Relaxed structures: GaAs0.625P0.1875Sb0.1875/Ge on Ge(110)

Each layer is strained to the substrate's lattice, and an alloy is one quasirandom cell.

Bulk GaAs0.625P0.1875Sb0.1875, strained in its (110) plane (10 As, 16 Ga, 3 P and 3 Sb atoms), relaxed in r2SCAN+rVV10:
32
Lattice="7.9903 0 0 0 11.3 0 0 0 8.0942" pbc="T T T"
Ga 4.034 0.022 0.985
As 2.069 4.233 1.029
Sb 5.961 4.232 1.023
Ga 3.927 5.799 0.974
As 2.033 9.888 1.026
P 5.939 9.883 1.029
Ga 0.109 5.643 1.101
Ga 7.933 11.184 1.088
As 0.012 1.368 3.043
As 3.99 1.36 3.044
Ga 2.037 2.805 3.033
As 0.005 7.095 3.049
As 3.984 7.09 3.04
Ga 2.023 8.494 3.047
Ga 5.955 8.507 2.991
Ga 5.969 2.738 3.12
As 2.044 4.232 5.044
As 5.94 4.234 5.036
Ga 7.985 5.576 4.981
As 2.044 9.884 5.042
As 5.946 9.878 5.047
Ga 0.01 11.197 4.982
Ga 3.984 0.04 5.09
Ga 3.994 5.73 5.086
Ga 5.852 2.791 6.987
Sb 0.003 1.377 7.076
P 3.981 1.375 7.074
Ga 2.125 2.854 7.088
Sb 0.005 7.087 7.077
P 3.985 7.111 7.073
Ga 2.12 8.542 7.069
Ga 5.867 8.552 7.133

A superlattice of the two layers (20 As, 32 Ga, 64 Ge, 6 P and 6 Sb atoms), relaxed in r2SCAN:
128
Lattice="7.9903 0 0 0 11.3 0 0 0 32.1691" pbc="T T T"
Sb 6.004 4.199 1.031
Ga 0.101 5.716 0.99
Ga 3.903 5.692 1.01
As 1.99 9.853 1.044
Ga 4.049 11.222 1.005
Ga 7.936 11.246 0.987
As 1.994 4.185 1.061
P 6 9.833 1.053
As 0.009 1.287 3.045
Ga 2.016 2.72 3.043
Ga 2.012 8.409 3.046
Ga 5.979 8.427 2.996
As 3.989 1.284 3.054
Ga 5.98 2.659 3.111
As 0.008 7.011 3.05
As 3.991 7.012 3.058
As 2.055 4.163 5.039
As 5.935 4.162 5.03
Ga 7.987 5.49 4.976
As 2.055 9.811 5.037
As 5.942 9.806 5.042
Ga 0.012 11.109 4.978
Ga 3.998 5.67 5.106
Ga 3.989 11.279 5.106
Ga 5.854 2.722 6.987
Sb 0.006 1.304 7.067
P 3.985 1.307 7.085
Ga 2.128 2.782 7.074
Sb 0.006 7.008 7.068
P 3.988 7.037 7.088
Ga 2.121 8.464 7.064
Ga 5.869 8.477 7.118
As 2.07 4.159 9.104
Sb 5.964 4.154 9.129
Ga 3.93 5.724 9.076
As 2.035 9.817 9.109
P 5.944 9.813 9.094
Ga 4.037 11.246 9.077
Ga 0.112 5.57 9.193
Ga 7.936 11.112 9.176
Ga 5.959 8.44 11.044
As 0.016 1.283 11.141
As 3.99 1.281 11.138
Ga 2.037 2.723 11.094
As 0.008 7.03 11.136
As 3.985 7.028 11.132
Ga 2.024 8.434 11.134
Ga 5.972 2.652 11.226
As 5.947 4.15 13.144
As 2.043 4.152 13.084
Ga 7.988 5.491 13.055
As 2.045 9.802 13.149
As 5.947 9.801 13.089
Ga 0.006 11.122 13.096
Ga 3.997 5.632 13.151
Ga 3.991 11.266 13.19
P 3.995 1.375 15.144
Sb 7.986 1.391 15.149
P 3.997 7.006 15.136
Sb 7.989 7.022 15.143
Ga 2.139 2.849 15.166
Ga 5.846 2.85 15.211
Ga 2.142 8.473 15.193
Ga 5.848 8.483 15.159
Ge 2.05 4.266 17.148
Ge 5.937 9.915 17.138
Ge 3.992 0.105 17.172
Ge 5.937 4.268 17.173
Ge 3.994 5.754 17.175
Ge 2.05 9.914 17.154
Ge 7.989 5.58 17.293
Ge 7.989 11.231 17.287
Ge 3.993 1.5 19.186
Ge 7.988 1.487 19.182
Ge 2.007 2.907 19.182
Ge 5.979 2.905 19.193
Ge 7.988 7.141 19.183
Ge 3.992 7.156 19.185
Ge 2.006 8.559 19.186
Ge 5.979 8.561 19.179
Ge 3.991 0.057 21.166
Ge 7.988 0.09 21.191
Ge 1.985 4.312 21.188
Ge 6 4.313 21.187
Ge 3.993 5.711 21.167
Ge 7.987 5.743 21.193
Ge 1.984 9.962 21.187
Ge 6 9.962 21.189
Ge 3.991 1.483 23.164
Ge 7.988 1.489 23.192
Ge 1.995 2.901 23.191
Ge 5.989 2.898 23.178
Ge 3.992 7.14 23.166
Ge 7.988 7.145 23.193
Ge 1.995 8.556 23.187
Ge 5.99 8.556 23.197
Ge 3.992 0.081 25.176
Ge 7.989 0.075 25.186
Ge 1.998 4.316 25.193
Ge 5.987 4.317 25.164
Ge 3.994 5.73 25.17
Ge 7.987 5.724 25.18
Ge 1.998 9.961 25.19
Ge 5.988 9.962 25.208
Ge 3.996 1.497 27.173
Ge 7.987 1.5 27.171
Ge 1.998 2.911 27.203
Ge 5.99 2.915 27.159
Ge 3.996 7.124 27.183
Ge 7.987 7.126 27.182
Ge 1.997 8.532 27.18
Ge 5.99 8.543 27.216
Ge 0.008 0.076 29.152
Ge 3.989 0.076 29.162
Ge 1.997 4.319 29.22
Ge 5.992 4.319 29.157
Ge 3.997 5.739 29.205
Ge 7.987 5.739 29.196
Ge 1.999 9.974 29.152
Ge 5.994 9.971 29.218
Ge 5.994 2.769 31.039
Ge 1.997 8.546 31.131
Ge 0.004 1.393 31.194
Ge 3.992 1.393 31.213
Ge 1.997 2.826 31.178
Ge 0.02 7.132 31.207
Ge 3.978 7.132 31.226
Ge 5.995 8.536 31.228
